Relaxed point defects in MgBeSn2As4 (I-4)

Each is one defect in a periodic cell, named by the atoms that it adds and removes. Nearby atoms may have rearranged, and its site needn't be the most stable one. Unless it was free, the lattice is the bulk crystal's, which may come from another functional.

One interstitial Sn atom (As24Be6Mg6Sn13, charge +2), loosely relaxed in r2SCAN+rVV10:
49
Lattice="2.8934 -8.6802 -5.8646 2.8934 8.6802 -5.8646 8.6802 -2.8934 5.8646" pbc="T T T"
Be 5.875 -2.817 -8.786
As 4.595 1.499 -7.574
As 4.467 -4.229 -7.387
As 7.142 -1.592 -7.442
Mg 3.046 2.738 -6.109
Sn 5.859 -5.822 -5.861
Sn 5.809 -0.039 -5.873
Mg 8.634 -2.868 -5.819
Sn 11.499 -0.001 -5.799
As 13.101 -4.431 -4.354
As 4.259 4.493 -4.407
As 4.196 -7.088 -4.318
As 7.443 -4.51 -4.276
As 4.199 -1.345 -4.314
As 7.421 1.291 -4.315
As 9.921 -1.314 -4.236
Be 2.926 -5.763 -3
Sn 5.806 -2.926 -2.958
Be 2.921 -0.034 -2.981
Sn 5.734 2.796 -3.01
Be 8.605 5.763 -3.017
Sn 5.801 -8.653 -2.947
Be 8.7 -5.821 -2.912
Sn 11.518 -2.908 -2.914
Be 8.618 -0.038 -2.915
As 7.116 4.609 -1.754
As 7.376 -7.078 -1.565
As 4.218 -4.522 -1.611
As 1.576 -1.257 -1.629
As 7.328 -1.304 -1.572
As 4.198 1.236 -1.602
As 9.919 1.343 -1.59
As 9.979 -4.518 -1.55
As 9.773 -10.505 -1.394
Sn 8.429 3.08 -0.191
Sn 2.966 -2.827 -0.111
Mg 5.784 -5.788 -0.023
Mg 11.552 -5.789 0.01
Sn 8.638 -2.904 -0.016
Mg 0.059 -0.023 0.009
Mg 5.814 0.027 -0.016
As 4.5 -1.529 1.535
Sn 10.166 1.38 1.451
As 10.27 -7.376 1.575
As 7.044 -4.213 1.563
As 10.26 -1.6 1.581
As 7.114 1.522 1.636
Sn 8.675 -5.77 2.909
Sn 8.492 -0.268 3.203

One interstitial Sn atom (As24Be6Mg6Sn13, charge +1, atomic moments summing to 0.6 μB), loosely relaxed in r2SCAN+rVV10:
49
Lattice="2.8934 -8.6802 -5.8646 2.8934 8.6802 -5.8646 8.6802 -2.8934 5.8646" pbc="T T T"
Be 5.958 -2.805 -8.787
As 4.542 1.574 -7.529
As 4.584 -4.122 -7.359
As 7.174 -1.541 -7.443
Sn 5.878 -5.816 -5.89
Sn 5.787 -0.012 -5.889
Mg 8.651 -2.871 -5.837
Sn 11.494 -0.065 -5.812
Mg 2.97 8.61 -5.841
As 4.237 4.493 -4.422
As 4.204 -7.079 -4.34
As 7.465 -4.521 -4.289
As 13.111 -4.455 -4.323
As 4.196 -1.345 -4.32
As 7.408 1.294 -4.331
As 9.888 -1.309 -4.219
Be 8.582 5.75 -3.067
Sn 5.829 -8.625 -2.961
Be 2.919 -5.771 -3.002
Sn 5.825 -2.921 -2.977
Be 2.912 -0.056 -2.99
Sn 5.713 2.803 -3.025
Be 8.734 -5.799 -2.927
Sn 11.534 -2.886 -2.918
Be 8.611 -0.005 -2.913
As 7.111 4.623 -1.801
As 7.43 -7.083 -1.578
As 4.237 -4.526 -1.634
As 10.004 -4.511 -1.556
As 1.576 -1.295 -1.643
As 7.337 -1.3 -1.572
As 4.198 1.212 -1.617
As 9.909 1.359 -1.595
As 9.668 -10.701 -1.301
Mg 11.628 -0.106 -0.172
Sn 8.448 3.117 -0.229
Mg 5.799 -5.812 -0.051
Sn 2.975 -2.855 -0.11
Mg 11.568 -5.802 -0.004
Sn 8.663 -2.899 -0.019
Mg 5.849 0.068 -0.022
As 10.267 -7.398 1.543
As 7.046 -4.222 1.53
As 4.514 -1.502 1.499
As 10.243 -1.618 1.619
Sn 10.039 1.386 1.622
As 7.151 1.582 1.61
Sn 8.659 -5.796 2.887
Sn 8.388 -0.354 3.326

As in place of one Mg atom (As25Be6Mg5Sn12, charge +3), relaxed in r2SCAN+rVV10:
48
Lattice="2.8934 -8.6802 -5.8646 2.8934 8.6802 -5.8646 8.6802 -2.8934 5.8646" pbc="T T T"
Be 5.892 -2.837 -8.847
Sn 8.707 -0.084 -8.766
Be 5.699 2.869 -8.83
As 4.476 -4.061 -7.483
As 7.075 -1.603 -7.397
As 4.462 1.611 -7.44
Sn 5.823 -5.714 -5.992
As 2.902 -8.673 -5.855
Mg 8.627 -2.961 -5.852
Mg 2.902 2.9 -5.872
Sn 5.73 0.004 -5.831
Sn 11.522 0.014 -5.775
Sn 5.845 5.724 -5.769
As 4.199 -7.118 -4.376
As 13.182 -4.425 -4.363
As 10.014 -7.074 -4.263
As 9.889 -1.343 -4.303
As 7.396 1.306 -4.323
As 4.183 4.448 -4.277
As 7.323 -4.521 -4.248
As 4.117 -1.317 -4.237
Be 8.63 -0.015 -2.959
Sn 5.811 2.869 -2.957
Be 8.697 -5.788 -2.949
Sn 5.771 -2.866 -2.918
Sn 11.524 -2.82 -2.916
Be 2.875 0.086 -2.904
Sn 11.488 2.865 -2.938
Be 8.723 5.675 -2.916
As 7.403 -7.108 -1.615
As 4.178 -4.502 -1.621
As 9.99 -4.502 -1.596
As 7.349 -1.271 -1.564
As 9.977 1.223 -1.592
As 4.233 1.286 -1.571
As 7.336 4.502 -1.572
As 10.055 -10.285 -1.51
As 1.547 -1.28 -1.487
Mg 5.78 -5.815 -0.058
Sn 8.663 2.859 -0.096
Mg 11.555 -5.752 -0.003
Sn 8.684 -2.879 -0.021
Mg 5.815 0.033 0.019
As 7.072 -4.228 1.531
As 10.281 -7.327 1.585
As 4.59 -1.585 1.616
As 10.302 -1.58 1.563
Sn 8.781 0.046 2.905

As in place of one Mg atom (As25Be6Mg5Sn12, charge +1), relaxed in r2SCAN+rVV10:
48
Lattice="2.8934 -8.6802 -5.8646 2.8934 8.6802 -5.8646 8.6802 -2.8934 5.8646" pbc="T T T"
Be 5.842 -2.884 -8.806
Sn 8.684 -0.07 -8.809
Be 5.722 2.852 -8.816
As 4.469 -4.132 -7.458
As 7.088 -1.615 -7.421
As 4.457 1.604 -7.417
Sn 5.782 -5.776 -5.926
Mg 8.66 -2.919 -5.864
Mg 2.888 2.896 -5.854
Mg 8.681 2.879 -5.874
Sn 5.767 -0.01 -5.846
Sn 11.506 0.047 -5.838
Sn 5.844 5.725 -5.846
As 4.187 -7.119 -4.298
As 7.36 -4.489 -4.297
As 4.152 -1.329 -4.269
As 9.922 -1.32 -4.292
As 7.396 1.311 -4.295
As 4.19 4.468 -4.291
As 13.155 -4.453 -4.239
Be 8.666 -5.785 -2.96
Sn 5.779 -2.897 -2.927
Sn 11.528 -2.859 -2.899
Be 2.915 0.045 -2.947
Be 8.664 0.003 -2.934
Sn 5.81 2.899 -2.937
Sn 11.577 2.894 -2.923
As 9.957 -10.19 -1.574
As 7.333 -7.06 -1.624
As 4.215 -4.561 -1.616
As 9.96 -4.516 -1.572
As 1.69 -1.328 -1.578
As 7.359 -1.283 -1.571
As 4.226 1.292 -1.582
As 9.997 1.281 -1.569
As 7.37 4.528 -1.576
Mg 11.554 -5.781 -0.002
Sn 8.669 -2.892 0.002
Mg 5.805 0.018 -0.006
Sn 8.686 2.91 -0.032
As 10.275 -7.369 1.573
As 7.078 -4.219 1.58
As 4.551 -1.591 1.561
As 10.28 -1.579 1.581
As 7.083 1.612 1.564
Be 5.814 -2.92 2.928
Sn 8.704 0.042 2.908
As 8.674 -2.908 5.84

As in place of one Mg atom (As25Be6Mg5Sn12, charge +2, atomic moments summing to 0.5 μB), relaxed in r2SCAN+rVV10:
48
Lattice="2.8934 -8.6802 -5.8646 2.8934 8.6802 -5.8646 8.6802 -2.8934 5.8646" pbc="T T T"
Be 5.863 -2.858 -8.825
Sn 8.698 -0.073 -8.786
Be 5.713 2.862 -8.823
As 4.473 -4.097 -7.47
As 7.082 -1.606 -7.408
As 4.46 1.609 -7.428
Sn 5.802 -5.747 -5.957
Mg 8.646 -2.935 -5.857
Mg 2.897 2.897 -5.86
Sn 5.748 -0.001 -5.837
Sn 11.514 0.035 -5.806
Sn 5.846 5.722 -5.81
As 4.192 -7.115 -4.33
As 9.993 -7.077 -4.283
As 7.346 -4.503 -4.276
As 13.164 -4.441 -4.298
As 4.137 -1.324 -4.254
As 9.907 -1.329 -4.294
As 7.396 1.309 -4.306
As 4.188 4.46 -4.283
Be 8.68 -5.789 -2.956
Sn 5.776 -2.884 -2.923
Sn 11.525 -2.839 -2.903
Be 8.649 -0.004 -2.943
Be 2.897 0.06 -2.929
Sn 5.811 2.887 -2.944
Sn 11.53 2.877 -2.935
Be 8.714 5.72 -2.929
As 7.367 -7.084 -1.617
As 4.197 -4.532 -1.619
As 9.976 -4.512 -1.586
As 7.355 -1.28 -1.568
As 4.229 1.289 -1.578
As 9.989 1.253 -1.577
As 7.353 4.518 -1.572
As 9.996 -10.234 -1.549
As 1.625 -1.316 -1.543
Sn 8.671 2.885 -0.063
Mg 5.781 -5.808 -0.033
Mg 11.556 -5.767 -0.004
Sn 8.679 -2.889 -0.011
Mg 5.808 0.023 0.003
As 10.278 -7.346 1.578
As 7.076 -4.225 1.553
As 4.566 -1.587 1.587
As 10.29 -1.581 1.572
Sn 8.743 0.042 2.909
As 8.683 -2.893 5.855

As in place of one Be atom (As25Be5Mg6Sn12, charge +3), relaxed in r2SCAN+rVV10:
48
Lattice="2.8934 -8.6802 -5.8646 2.8934 8.6802 -5.8646 8.6802 -2.8934 5.8646" pbc="T T T"
Be 5.783 -2.895 -8.801
As 5.783 2.893 -8.788
Sn 8.734 -0.071 -8.727
As 4.474 -4.184 -7.476
As 7.084 -1.628 -7.428
As 4.347 1.522 -7.327
Sn 5.836 -5.718 -5.915
Mg 8.676 -2.916 -5.864
Mg 3.002 -2.841 -5.925
Sn 11.537 -0.111 -5.925
Sn 5.865 -0.027 -5.807
Mg 8.74 2.781 -5.794
Sn 5.711 5.843 -5.811
As 4.243 -7.209 -4.396
As 7.41 -4.493 -4.266
As 13.187 -4.502 -4.294
As 4.17 -1.293 -4.275
As 9.946 -1.328 -4.278
As 7.391 1.318 -4.226
As 4.183 4.479 -4.247
Sn 11.511 -2.985 -2.998
Sn 5.862 -2.828 -2.99
Be 8.654 5.765 -2.966
Be 8.705 -5.818 -2.948
Be 2.903 0.042 -2.942
Be 8.69 -0.003 -2.93
Sn 5.79 2.909 -2.888
Sn 11.501 2.965 -2.876
As 9.995 -10.301 -1.653
As 7.387 -7.075 -1.571
As 7.389 -1.268 -1.554
As 1.596 -1.246 -1.586
As 4.205 1.278 -1.562
As 9.971 1.294 -1.576
As 7.369 4.527 -1.571
As 9.965 -4.543 -1.544
As 4.327 -4.411 -1.448
Mg 11.456 5.729 -0.073
Sn 8.693 -2.886 -0.004
Mg 5.796 0.016 -0.01
Sn 8.648 2.899 -0.006
Mg 11.509 0.11 0.061
As 10.209 -7.268 1.464
As 7.055 -4.182 1.537
As 4.524 -1.577 1.551
As 10.307 -1.587 1.555
As 7.072 1.572 1.565
Sn 8.692 0.002 2.888

As in place of one Be atom (As25Be5Mg6Sn12, charge +1), loosely relaxed in r2SCAN+rVV10:
48
Lattice="2.8934 -8.6802 -5.8646 2.8934 8.6802 -5.8646 8.6802 -2.8934 5.8646" pbc="T T T"
As 5.734 2.874 -8.851
Be 5.774 -2.906 -8.79
Sn 8.779 -0.108 -8.798
As 4.479 -4.205 -7.438
As 7.099 -1.627 -7.447
As 4.294 1.473 -7.247
Sn 5.878 -5.774 -5.916
Mg 8.686 -2.885 -5.866
Mg 2.948 -2.838 -5.929
Sn 5.833 -0.055 -5.818
Mg 8.742 2.809 -5.834
Sn 5.732 5.826 -5.841
As 4.402 -7.272 -4.401
As 7.433 -4.477 -4.285
As 13.181 -4.479 -4.278
As 4.192 -1.346 -4.266
As 9.96 -1.294 -4.295
As 7.411 1.306 -4.28
As 4.185 4.477 -4.261
Sn 11.506 -2.945 -2.965
Be 8.682 -5.823 -2.949
Sn 5.842 -2.881 -2.945
Be 2.912 -0.001 -2.948
Be 8.692 0.005 -2.936
Sn 5.816 2.896 -2.935
Sn 11.457 3.023 -2.917
Be 8.669 5.785 -2.911
As 9.982 -10.285 -1.555
As 7.353 -7.084 -1.619
As 9.951 -4.526 -1.572
As 1.573 -1.255 -1.587
As 7.394 -1.261 -1.575
As 4.249 1.272 -1.608
As 9.977 1.317 -1.585
As 7.365 4.51 -1.563
As 4.306 -4.434 -1.442
Sn 8.651 -8.665 -0.026
Sn 8.675 -2.885 -0.005
Mg 5.802 0 -0.007
Sn 8.659 2.896 0.012
Mg 11.546 5.766 -0.015
Mg 11.488 0.085 0.064
As 10.101 -7.104 1.466
As 6.982 -4.126 1.538
As 4.574 -1.646 1.541
As 10.286 -1.597 1.582
As 7.08 1.559 1.585
Sn 8.678 -0.024 2.942

As in place of one Be atom (As25Be5Mg6Sn12, charge +2, atomic moments summing to 0.5 μB), relaxed in r2SCAN+rVV10:
48
Lattice="2.8934 -8.6802 -5.8646 2.8934 8.6802 -5.8646 8.6802 -2.8934 5.8646" pbc="T T T"
Be 5.779 -2.902 -8.795
Sn 8.751 -0.08 -8.757
As 5.768 2.89 -8.813
As 4.479 -4.2 -7.458
As 7.089 -1.625 -7.437
As 4.317 1.495 -7.287
Sn 5.86 -5.749 -5.917
Mg 8.681 -2.897 -5.865
Mg 2.981 -2.84 -5.932
Sn 11.531 -0.049 -5.914
Sn 5.845 -0.041 -5.809
Mg 8.74 2.8 -5.81
Sn 5.724 5.844 -5.822
As 4.317 -7.254 -4.418
As 7.423 -4.485 -4.275
As 13.183 -4.491 -4.283
As 4.183 -1.324 -4.27
As 9.954 -1.31 -4.284
As 7.401 1.312 -4.253
As 4.186 4.479 -4.255
Sn 11.508 -2.966 -2.981
Sn 5.856 -2.85 -2.964
Be 8.693 -5.824 -2.949
Be 2.911 0.017 -2.945
Be 8.692 0.003 -2.932
Sn 5.804 2.901 -2.913
Sn 11.482 2.989 -2.893
Be 8.658 5.776 -2.943
As 9.981 -10.29 -1.608
As 7.364 -7.073 -1.595
As 9.959 -4.537 -1.559
As 1.584 -1.252 -1.588
As 7.396 -1.263 -1.563
As 4.231 1.272 -1.585
As 9.976 1.306 -1.578
As 7.366 4.52 -1.567
As 4.326 -4.407 -1.433
Mg 11.488 5.74 -0.054
Sn 8.685 -2.888 -0.004
Mg 5.801 0.004 -0.008
Sn 8.655 2.897 0.004
Mg 11.498 0.095 0.064
As 10.148 -7.187 1.45
As 7.025 -4.158 1.543
As 4.541 -1.6 1.553
As 10.298 -1.596 1.57
As 7.077 1.563 1.575
Sn 8.686 -0.016 2.916

Mg in place of one As atom (As23Be6Mg7Sn12, charge +1), loosely relaxed in r2SCAN+rVV10:
48
Lattice="2.8934 -8.6802 -5.8646 2.8934 8.6802 -5.8646 8.6802 -2.8934 5.8646" pbc="T T T"
Be 5.817 -2.866 -8.839
Sn 8.62 -0.109 -8.791
Be 5.142 3.498 -8.254
As 4.459 -4.155 -7.582
As 4.632 1.475 -7.572
As 7.164 -1.781 -7.352
Sn 5.391 -6.007 -6.015
Mg 3.187 -8.489 -5.868
Sn 11.558 -0.098 -5.86
Mg 2.997 2.831 -5.924
Sn 5.905 -0.085 -5.842
Mg 8.615 -3.145 -5.743
As 4.147 -1.328 -4.386
As 7.109 -4.745 -4.325
As 13.326 -4.343 -4.347
As 9.916 -1.386 -4.298
As 7.421 1.335 -4.277
As 4.203 4.459 -4.313
Mg 4.14 -6.562 -3.443
Be 8.618 -5.867 -2.999
Sn 11.545 -2.955 -2.994
Sn 5.77 -2.892 -3.033
Be 2.94 0.012 -3.02
Be 8.694 -0.009 -2.952
Sn 5.806 2.909 -2.899
Be 8.739 5.769 -2.888
As 7.406 -7.19 -1.588
As 9.925 -4.552 -1.642
As 4.218 -4.485 -1.559
As 1.692 -1.274 -1.591
As 7.332 -1.293 -1.629
As 4.168 1.291 -1.616
As 10.08 1.265 -1.604
As 10.106 -10.303 -1.549
As 7.41 4.505 -1.538
Mg 11.582 -5.804 -0.125
Sn 8.675 -2.889 -0.066
Mg 5.768 0.032 -0.054
Mg 5.865 -5.856 -0.029
Sn 8.814 2.919 -0.029
Sn 2.944 -2.841 0.093
As 10.275 -7.337 1.528
As 7.058 -4.179 1.533
As 10.293 -1.586 1.506
As 7.106 1.627 1.468
As 4.602 -1.557 1.624
Sn 8.659 0.031 2.834
Sn 8.676 -5.697 2.927

Mg in place of one As atom (As23Be6Mg7Sn12, charge +3), loosely relaxed in r2SCAN+rVV10:
48
Lattice="2.8934 -8.6802 -5.8646 2.8934 8.6802 -5.8646 8.6802 -2.8934 5.8646" pbc="T T T"
Be 5.799 -2.934 -8.827
Sn 8.896 -0.243 -8.747
Be 5.084 3.537 -8.259
As 4.608 1.484 -7.592
As 7.11 -1.65 -7.461
As 4.476 -4.207 -7.44
Sn 5.641 -5.945 -5.87
Sn 11.542 -0.102 -5.855
Mg 2.971 2.844 -5.935
Mg 8.649 -3.034 -5.844
Sn 5.873 -0.021 -5.811
Sn 5.781 5.791 -5.814
As 4.161 -1.309 -4.361
As 7.253 -4.601 -4.292
As 13.264 -4.425 -4.287
As 9.898 -1.363 -4.309
As 7.422 1.349 -4.262
As 4.186 4.433 -4.302
Mg 3.96 -6.71 -3.391
Be 8.675 -5.816 -2.992
Sn 11.509 -2.952 -2.994
Sn 5.775 -2.856 -2.997
Be 2.934 0.02 -3.002
Be 8.695 0.006 -2.953
Sn 5.791 2.901 -2.894
Be 8.741 5.758 -2.879
As 10.067 -10.259 -1.598
As 7.4 -7.121 -1.605
As 4.186 -4.496 -1.612
As 9.943 -4.528 -1.605
As 1.673 -1.306 -1.631
As 7.368 -1.282 -1.631
As 4.188 1.251 -1.583
As 10.059 1.273 -1.609
As 7.404 4.495 -1.565
Mg 11.581 -5.772 -0.081
Mg 0.064 -0.046 -0.119
Mg 5.866 0.064 -0.067
Mg 5.793 -5.822 -0.036
Sn 8.687 -2.862 -0.05
Sn 8.773 2.899 -0.032
As 10.251 -7.336 1.497
As 7.047 -4.169 1.496
As 4.667 -1.635 1.48
As 10.319 -1.582 1.519
As 7.131 1.619 1.53
Sn 8.635 -5.712 2.899
Sn 8.719 0.03 2.855

Mg in place of one As atom (As23Be6Mg7Sn12, charge -1), loosely relaxed in r2SCAN+rVV10:
48
Lattice="2.8934 -8.6802 -5.8646 2.8934 8.6802 -5.8646 8.6802 -2.8934 5.8646" pbc="T T T"
Be 5.816 -2.828 -8.893
Sn 8.626 -0.103 -8.85
As 4.581 -4.168 -7.575
As 4.608 1.621 -7.559
As 7.099 -1.718 -7.361
Sn 11.496 -0.156 -5.958
Mg 2.936 -3.138 -5.905
Mg 2.943 2.87 -5.922
Mg 8.633 2.86 -5.919
Mg 2.892 -8.144 -5.81
Sn 5.565 -5.953 -5.845
Mg 8.655 -3.009 -5.813
Sn 5.753 -0.063 -5.839
As 13.289 -4.275 -4.361
As 4.21 4.507 -4.356
As 10.006 -7.018 -4.319
As 7.321 -4.582 -4.298
As 4.082 -1.397 -4.298
As 9.905 -1.369 -4.256
As 7.363 1.299 -4.289
Mg 3.984 -6.622 -3.31
Sn 5.819 -2.882 -2.979
Be 8.668 -5.802 -2.922
Sn 11.569 -2.916 -2.911
Be 2.899 0.01 -2.909
Be 8.666 0.001 -2.909
Sn 5.778 2.921 -2.924
Be 2.088 -4.818 -2.803
Sn 11.845 2.786 -2.756
As 7.339 -7.133 -1.602
As 4.073 -4.407 -1.65
As 4.223 1.31 -1.588
As 7.39 4.525 -1.59
As 10.017 -4.583 -1.522
As 7.374 -1.315 -1.535
As 9.986 1.303 -1.542
As 1.52 -1.04 -1.414
Sn 8.698 -2.958 0.029
Sn 2.888 -2.722 0.032
Mg 5.807 0.055 -0.002
Sn 8.759 2.972 0.001
As 10.934 -8.381 0.947
As 10.315 -1.587 1.549
As 7.215 -4.436 1.587
As 4.619 -1.615 1.598
Be 5.858 -3.081 2.812
Sn 8.69 0.035 2.881
As 7.033 -1.67 4.074

Mg in place of one As atom (As23Be6Mg7Sn12, charge -3), loosely relaxed in r2SCAN+rVV10:
48
Lattice="2.8934 -8.6802 -5.8646 2.8934 8.6802 -5.8646 8.6802 -2.8934 5.8646" pbc="T T T"
Sn 8.452 0.027 -8.862
Be 5.73 -2.839 -8.847
Be 4.993 2.876 -8.312
As 4.393 -4.094 -7.527
As 7.096 -1.746 -7.384
As 4.219 1.207 -7.2
Sn 5.587 -6.033 -6.205
Sn 11.555 -0.273 -5.95
Mg 8.539 -3.139 -5.768
Sn 5.784 -0.245 -5.685
Mg 3.032 -7.998 -5.619
As 13.303 -4.278 -4.39
As 7.487 1.29 -4.375
As 7.111 -4.708 -4.26
As 9.909 -1.472 -4.289
As 4.176 4.554 -4.317
As 4.173 -1.563 -4.116
Mg 4.74 -5.908 -3.545
Sn 5.901 2.963 -3.074
Be 8.609 -5.878 -2.99
Be 2.974 0.001 -2.954
Be 8.91 0.131 -2.985
Sn 11.444 -3.154 -2.896
Sn 5.884 -2.946 -2.483
As 4.375 1.329 -1.781
As 10.324 1.494 -1.813
As 7.363 -7.214 -1.589
As 7.612 -0.982 -1.611
As 7.39 4.557 -1.602
As 9.848 -4.7 -1.467
As 3.692 -4.808 -1.362
As 1.53 -0.906 -1.425
Sn 8.895 2.957 -0.158
Mg 5.775 -5.756 -0.128
Sn 8.649 -2.787 -0.064
Sn 2.807 -2.713 -0.05
Mg 5.853 0.085 -0.07
Mg 11.543 0.072 -0.026
Mg 11.422 -6.079 0.245
As 10.868 -8.465 1.27
As 6.984 -4.12 1.448
As 4.468 -1.458 1.527
As 7.16 1.697 1.45
As 10.321 -1.56 1.553
Sn 9.029 -5.47 2.625
Be 5.73 -2.852 2.78
Sn 8.648 0.032 2.846
As 7.123 -1.729 4.11

Mg in place of one As atom (As23Be6Mg7Sn12, charge +2, atomic moments summing to 0.6 μB), loosely relaxed in r2SCAN+rVV10:
48
Lattice="2.8934 -8.6802 -5.8646 2.8934 8.6802 -5.8646 8.6802 -2.8934 5.8646" pbc="T T T"
Be 5.801 -2.904 -8.842
Sn 8.753 -0.195 -8.745
Be 5.136 3.5 -8.266
As 4.645 1.472 -7.594
As 4.448 -4.182 -7.528
As 7.128 -1.749 -7.389
Sn 5.495 -5.987 -5.969
Mg 2.996 2.83 -5.945
Mg 8.633 -3.111 -5.774
Sn 5.887 -0.063 -5.826
Sn 11.549 -0.104 -5.846
Sn 5.803 5.831 -5.79
As 4.14 -1.324 -4.384
As 7.153 -4.692 -4.314
As 13.305 -4.379 -4.327
As 9.909 -1.383 -4.297
As 7.419 1.333 -4.272
As 4.192 4.445 -4.315
Mg 4.165 -6.589 -3.383
Be 8.635 -5.849 -3.002
Sn 11.538 -2.957 -2.996
Sn 5.766 -2.869 -3.023
Be 2.928 0.012 -3.022
Be 8.693 -0.004 -2.95
Sn 5.802 2.908 -2.906
Be 8.74 5.77 -2.871
As 10.09 -10.28 -1.564
As 7.404 -7.157 -1.585
As 4.208 -4.476 -1.572
As 9.924 -4.54 -1.637
As 1.672 -1.272 -1.602
As 7.343 -1.289 -1.634
As 4.176 1.27 -1.619
As 10.069 1.268 -1.606
As 7.406 4.5 -1.551
Mg 11.563 -5.796 -0.111
Sn 8.674 -2.88 -0.063
Mg 5.807 0.05 -0.069
Mg 5.834 -5.835 -0.018
Mg 0.212 0.128 -0.022
Sn 8.799 2.912 -0.031
As 10.253 -7.328 1.523
As 7.051 -4.167 1.524
As 10.302 -1.583 1.499
As 7.111 1.628 1.486
As 4.633 -1.588 1.559
Sn 8.674 0.026 2.828
Sn 8.651 -5.696 2.923

Mg in place of one As atom (As23Be6Mg7Sn12, charge -2, atomic moments summing to 0.5 μB), loosely relaxed in r2SCAN+rVV10:
48
Lattice="2.8934 -8.6802 -5.8646 2.8934 8.6802 -5.8646 8.6802 -2.8934 5.8646" pbc="T T T"
Sn 8.407 -0.125 -9.003
Be 5.741 -2.864 -8.923
Be 5.531 3.051 -8.466
As 4.399 -4.113 -7.659
As 7.025 -1.75 -7.401
As 4.369 1.525 -7.332
Sn 5.548 -5.876 -6.105
Mg 8.689 -2.879 -5.841
Sn 5.711 -0.125 -5.843
Mg 8.715 2.826 -5.838
Mg 2.949 -8.203 -5.697
As 2.819 -5.725 -4.746
As 7.255 -4.455 -4.36
As 13.232 -4.308 -4.364
As 4.183 4.512 -4.37
As 3.98 -1.424 -4.33
As 9.992 -1.314 -4.276
As 7.359 1.231 -4.322
Mg 5.294 -6.023 -3.283
Be 8.538 -5.8 -2.968
Be 2.824 0.012 -2.954
Sn 5.8 2.918 -3.004
Be 8.677 5.728 -2.97
Sn 11.494 -2.974 -2.897
Sn 5.709 -2.81 -2.936
Be 8.682 -0.034 -2.925
As 7.201 -7.176 -1.704
As 4.227 1.306 -1.721
As 10.026 1.351 -1.661
As 9.875 -10.304 -1.625
As 7.334 4.517 -1.59
As 9.916 -4.654 -1.499
As 7.339 -1.272 -1.547
As 1.469 -1.06 -1.455
As 4.145 -4.432 -1.433
Sn 8.749 2.946 -0.061
Sn 8.592 -2.968 0.012
Sn 2.846 -2.679 0.03
Mg 11.464 0.03 -0.004
Mg 5.719 0.06 -0.023
Sn 8.848 -8.54 0.114
Mg 11.459 -6.179 0.084
As 10.197 -1.582 1.54
As 7.043 1.674 1.492
As 7.072 -4.298 1.639
As 4.554 -1.573 1.624
Sn 8.975 -5.86 2.803
Sn 8.54 -0.014 2.875

Be in place of one As atom (As23Be7Mg6Sn12, charge +1), loosely relaxed in r2SCAN+rVV10:
48
Lattice="2.8934 -8.6802 -5.8646 2.8934 8.6802 -5.8646 8.6802 -2.8934 5.8646" pbc="T T T"
Be 5.821 -2.811 -8.892
Sn 8.62 0.072 -8.774
Be 5.469 3.123 -8.583
As 4.426 -4.099 -7.637
As 4.447 1.54 -7.468
As 7.127 -1.655 -7.42
Sn 5.339 -6 -6.166
Sn 5.792 -0.033 -5.889
Mg 8.5 -3.134 -5.777
Sn 11.565 -0.159 -5.815
Mg 3.254 -8.357 -5.695
As 13.292 -4.3 -4.36
As 4.093 -1.339 -4.405
As 9.859 -1.427 -4.293
As 7.374 1.312 -4.321
As 4.192 4.473 -4.335
As 6.979 -4.847 -4.244
Be 5.166 -6.252 -3.645
Be 8.661 -5.887 -2.959
Sn 5.711 -2.855 -3.011
Sn 11.521 -2.947 -2.957
Be 2.89 -0.005 -3.018
Be 8.651 -0.007 -2.976
Sn 5.795 2.913 -2.951
Be 8.708 5.804 -2.859
As 4.28 -4.6 -1.65
As 4.171 1.29 -1.665
As 9.898 -4.536 -1.619
As 7.305 -1.286 -1.628
As 9.998 1.291 -1.612
As 10.143 -10.329 -1.508
As 7.485 -7.201 -1.521
As 1.657 -1.263 -1.54
As 7.334 4.53 -1.54
Mg 11.521 -5.846 -0.117
Mg 5.733 0.038 -0.052
Mg 5.888 -5.873 -0.014
Sn 2.949 -2.896 0.037
Sn 8.619 -2.895 -0.042
Mg 11.561 -0.004 -0.03
Sn 8.775 2.966 -0.039
As 10.241 -7.359 1.546
As 10.245 -1.587 1.518
As 7.083 1.643 1.454
As 7.024 -4.188 1.579
As 4.54 -1.528 1.625
Sn 8.615 0.033 2.823
Sn 8.67 -5.72 2.963

Be in place of one As atom (As23Be7Mg6Sn12, charge +3), loosely relaxed in r2SCAN+rVV10:
48
Lattice="2.8934 -8.6802 -5.8646 2.8934 8.6802 -5.8646 8.6802 -2.8934 5.8646" pbc="T T T"
Be 5.779 -2.932 -8.87
Be 5.41 3.148 -8.638
As 4.456 -4.263 -7.469
As 7.089 -1.626 -7.546
As 4.427 1.55 -7.531
Sn 5.77 -0.018 -5.959
Sn 5.489 -6.127 -5.907
Mg 8.601 -3.007 -5.89
Mg 3.107 -8.578 -5.78
Sn 11.535 -0.145 -5.78
Mg 8.676 2.793 -5.786
Sn 5.826 5.733 -5.838
As 4.03 -1.269 -4.487
As 4.165 4.417 -4.353
As 7.075 -4.619 -4.33
As 13.229 -4.431 -4.32
As 9.825 -1.389 -4.299
As 7.301 1.266 -4.31
Sn 5.721 -8.766 -3.199
Sn 5.667 -2.69 -3.068
Be 8.66 -5.803 -3.027
Sn 11.505 -2.952 -2.994
Be 2.854 0.002 -3.028
Be 8.633 0.009 -2.975
Sn 5.728 2.875 -2.936
Sn 11.503 2.953 -2.894
Be 8.671 5.778 -2.833
Be 6.14 -5.616 -2.563
As 4.256 -4.532 -1.754
As 7.369 -7.221 -1.707
As 9.887 -4.522 -1.636
As 1.654 -1.324 -1.579
As 7.34 -1.287 -1.641
As 4.165 1.204 -1.635
As 9.963 1.272 -1.617
As 7.325 4.465 -1.588
As 10.057 -10.298 -1.523
Mg 11.513 -5.842 -0.152
Mg 5.808 0.026 -0.078
Mg 11.541 -0.044 -0.064
Sn 8.616 -2.898 -0.038
Sn 8.718 2.914 -0.039
As 10.177 -7.292 1.504
As 4.623 -1.631 1.507
As 10.215 -1.579 1.528
As 7.063 1.621 1.496
As 6.997 -4.182 1.557
Sn 8.618 0.022 2.863
